Relaxed surfaces of LiAlC2O6 (R-3)

Miller indices refer to the conventional cell with roughly a = 4.5 Å, c = 14.3 Å. A slab's termination, or an adsorbate's site, needn't be the most stable one. Unless it was free, the lattice is the bulk crystal's, which may come from another functional.

A (0001) slab (6 Al, 12 C, 6 Li and 36 O atoms), relaxed in r2SCAN+rVV10:
60
Lattice="4.5087 0 0 0 7.8093 0 0 0 28.5536" pbc="T T F"
Li 4.506 0.016 7.628
O 3.738 1.574 8.285
O 1.263 2.446 8.328
C 0.005 2.623 8.338
O 3.534 6.363 8.304
C 2.251 6.482 8.329
O 1.755 7.68 8.264
O 3.992 3.77 8.369
O 1.501 5.478 8.364
Al 2.254 1.338 9.426
Al 0.001 5.171 9.445
C 4.501 0 10.533
O 3.222 0.109 10.522
O 0.727 1.051 10.538
C 2.261 3.904 10.549
O 0.537 6.649 10.541
O 2.808 2.744 10.559
O 0.986 4.009 10.573
O 2.991 4.958 10.559
Li 0.003 2.606 11.858
Li 2.251 6.504 11.856
O 1.521 0.249 13.165
O 3.532 1.191 13.163
C 2.254 1.301 13.175
O 1.71 2.461 13.168
O 3.776 4.155 13.169
O 1.277 5.099 13.171
C 0 5.207 13.179
O 3.964 6.368 13.167
Al 0 0 14.277
Al 2.254 3.905 14.277
O 0.545 1.441 15.387
C 0 2.602 15.374
O 3.231 2.71 15.383
O 0.732 3.655 15.384
O 2.799 5.348 15.386
C 2.254 6.509 15.378
O 0.977 6.619 15.39
O 2.988 7.561 15.388
Li 2.258 1.305 16.698
Li 4.506 5.203 16.696
C 0.007 0 18.021
O 3.972 1.16 18.013
O 1.517 2.851 17.995
O 3.523 3.8 17.981
C 2.247 3.905 18.004
O 1.701 5.066 17.995
O 3.782 6.759 18.016
O 1.287 7.7 18.032
Al 4.507 2.638 19.108
Al 2.254 6.471 19.128
C 2.258 1.327 20.225
O 0.975 1.446 20.249
O 3.007 2.332 20.19
O 0.516 4.039 20.185
C 4.503 5.186 20.215
O 3.246 5.364 20.226
O 2.754 0.129 20.289
O 0.771 6.236 20.269
Li 0.003 7.794 20.926

A (10-17) slab (12 Al, 24 C, 12 Li and 72 O atoms), relaxed in r2SCAN+rVV10:
120
Lattice="9.0174 0 0 -2.2543 10.3125 0 0 0 25.0355" pbc="T T F"
O 0.832 7.537 7.123
O 5.363 7.544 7.093
O 3.279 8.219 7.45
O -1.253 8.256 7.402
C 4.53 8.403 7.543
Li 6.785 9.924 7.488
C 0.043 8.425 7.561
O -0.537 4.081 7.824
O 3.967 4.095 7.789
Al 6.734 6.844 8.143
Al 2.23 6.863 8.149
O 0.455 9.49 8.118
O 5 9.502 8.072
C -0.006 5.113 8.236
C 4.498 5.113 8.229
O 5.814 5.259 8.247
O 1.306 5.265 8.251
O -0.713 6.108 8.746
O 0.75 0.784 8.841
O 3.8 6.097 8.767
O 5.257 0.779 8.902
Li 2.382 3.531 8.862
Li 6.834 3.54 8.873
O 3.237 1.602 9.292
O 7.744 1.588 9.27
C -0.001 1.698 9.368
C 4.52 1.693 9.378
Al 2.279 0.038 9.72
Al 6.729 0.028 9.715
O 1.683 7.616 9.716
O 6.193 7.618 9.705
O 0.541 2.693 9.948
O 5.049 2.725 9.942
C 2.246 8.683 10.172
C 6.75 8.687 10.174
O -0.996 8.77 10.187
O 3.519 8.76 10.181
O 1.521 9.624 10.635
O 6.017 9.635 10.61
O 2.987 4.208 10.749
O 7.5 4.211 10.749
Li -0.012 6.864 10.72
Li 4.492 6.855 10.709
O 0.976 5.039 11.177
O 5.489 5.044 11.181
C 2.254 5.13 11.249
C 6.766 5.134 11.252
O 1.712 0.772 11.392
O 6.219 0.771 11.408
Al 0.001 3.459 11.595
Al 4.515 3.456 11.585
O 2.796 6.159 11.789
O 7.309 6.162 11.792
C 2.254 1.794 11.944
C 6.761 1.795 11.95
O 3.531 1.886 12.016
O 8.04 1.889 12.011
Li -0.002 0.038 12.52
Li 4.511 0.035 12.515
O 1.519 2.714 12.454
O 6.029 2.716 12.464
O 0.735 7.671 12.581
O 5.243 7.669 12.571
O -1.277 8.5 13.02
O 3.232 8.496 13.025
C 0 8.591 13.092
C 4.511 8.59 13.085
O -0.541 4.226 13.247
O 3.963 4.224 13.243
Al 2.253 6.926 13.441
Al 6.756 6.929 13.45
O 0.542 9.613 13.643
O 5.053 9.614 13.628
C 0 5.256 13.786
C 4.506 5.251 13.784
O 1.278 5.347 13.859
O 5.783 5.342 13.855
Li 2.267 3.522 14.315
Li 6.78 3.53 14.326
O -0.733 6.178 14.286
O 3.772 6.175 14.287
O 0.734 0.761 14.4
O 5.255 0.751 14.425
O 3.25 1.615 14.848
O 7.752 1.626 14.854
C 0.009 1.702 14.863
C 4.522 1.699 14.861
O 1.714 7.692 15.087
O 6.223 7.661 15.094
Al 2.23 0.035 15.316
Al 6.798 0.045 15.321
O 0.571 2.77 15.319
O 5.079 2.767 15.331
C 2.255 8.688 15.668
C 6.751 8.693 15.658
O -0.982 8.783 15.743
O 3.527 8.797 15.765
O 6.014 9.607 16.134
Li 4.438 6.845 16.163
Li -0.128 6.854 16.173
O 1.504 9.601 16.195
O 2.967 4.277 16.289
O 7.472 4.289 16.269
O 0.949 5.12 16.785
O 5.458 5.126 16.789
C 2.26 5.272 16.8
C 6.774 5.272 16.806
O 1.799 0.895 16.917
Al 0.025 3.522 16.886
Al 4.537 3.542 16.893
O 6.272 0.884 16.964
O 2.791 6.304 17.211
O 7.304 6.291 17.246
Li 4.487 0.461 17.548
C 2.212 1.961 17.474
C 6.742 1.983 17.493
O 3.507 2.129 17.633
O 7.993 2.167 17.586
O 1.423 2.849 17.913
O 5.908 2.841 17.943

A (0001) slab (10 Al, 20 C, 10 Li and 60 O atoms), relaxed in r2SCAN+rVV10 with the first 38 atoms held:
100
Lattice="4.5087 0 0 0 7.8093 0 0 0 38.2161" pbc="T T F"
O 0.545 1.442 15.384
C 0 2.603 15.374
O 3.231 2.711 15.384
O 0.733 3.656 15.384
O 2.8 5.347 15.384
C 2.254 6.508 15.374
O 0.976 6.616 15.384
O 2.987 7.561 15.384
Li 2.254 1.302 16.692
Li 0 5.206 16.692
C 0 0 18.011
O 3.963 1.161 18
O 1.522 2.852 18
O 3.532 3.797 18
C 2.254 3.905 18.011
O 1.709 5.066 18
O 3.776 6.756 18
O 1.278 7.701 18
Al 0 2.603 19.108
Al 2.254 6.508 19.108
O 2.8 0.141 20.216
C 2.254 1.302 20.206
O 0.976 1.41 20.216
O 2.987 2.354 20.216
O 0.545 4.045 20.216
C 0 5.206 20.206
O 3.231 5.314 20.216
O 0.733 6.259 20.216
Li 0 0 21.524
Li 2.254 3.905 21.524
O 3.776 1.55 22.832
O 1.278 2.495 22.832
C 0 2.603 22.842
O 3.963 3.764 22.832
O 1.522 5.455 22.832
O 3.532 6.4 22.832
C 2.254 6.508 22.842
O 1.709 7.669 22.832
Li 4.506 0.016 7.627
O 3.738 1.574 8.283
O 1.263 2.446 8.326
C 0.006 2.624 8.336
O 3.534 6.364 8.303
C 2.251 6.483 8.327
O 1.755 7.681 8.262
O 3.993 3.77 8.367
O 1.501 5.478 8.362
Al 2.255 1.338 9.424
Al 0.002 5.172 9.444
C 4.502 0 10.531
O 3.222 0.11 10.52
O 0.727 1.051 10.536
C 2.262 3.905 10.548
O 0.537 6.65 10.539
O 2.808 2.744 10.557
O 0.986 4.009 10.571
O 2.992 4.958 10.557
Li 0.003 2.607 11.856
Li 2.251 6.504 11.854
O 1.521 0.249 13.163
O 3.532 1.191 13.162
C 2.254 1.301 13.174
O 1.71 2.462 13.167
O 3.776 4.154 13.169
O 1.278 5.099 13.169
C 0 5.206 13.177
O 3.964 6.367 13.165
Al 0 0 14.275
Al 2.254 3.905 14.276
Al 2.254 1.302 23.94
Al 0 5.206 23.941
C 0 0 25.039
O 3.231 0.107 25.047
O 0.732 1.052 25.048
O 2.799 2.744 25.049
C 2.254 3.905 25.042
O 0.977 4.015 25.054
O 2.988 4.957 25.053
O 0.545 6.648 25.052
Li 4.506 2.6 26.36
Li 2.257 6.511 26.362
O 3.523 1.197 27.645
O 1.517 0.248 27.659
C 2.247 1.302 27.668
O 1.7 2.462 27.659
O 3.782 4.155 27.68
O 1.287 5.097 27.696
C 0.007 5.206 27.685
O 3.971 6.366 27.677
Al 4.507 0.034 28.772
Al 2.254 3.868 28.792
O 0.516 1.436 29.849
C 4.503 2.583 29.88
O 3.245 2.76 29.891
O 0.771 3.632 29.933
C 2.257 6.533 29.889
O 0.975 6.652 29.913
O 3.007 7.537 29.854
O 2.753 5.334 29.954
Li 0.003 5.19 30.589
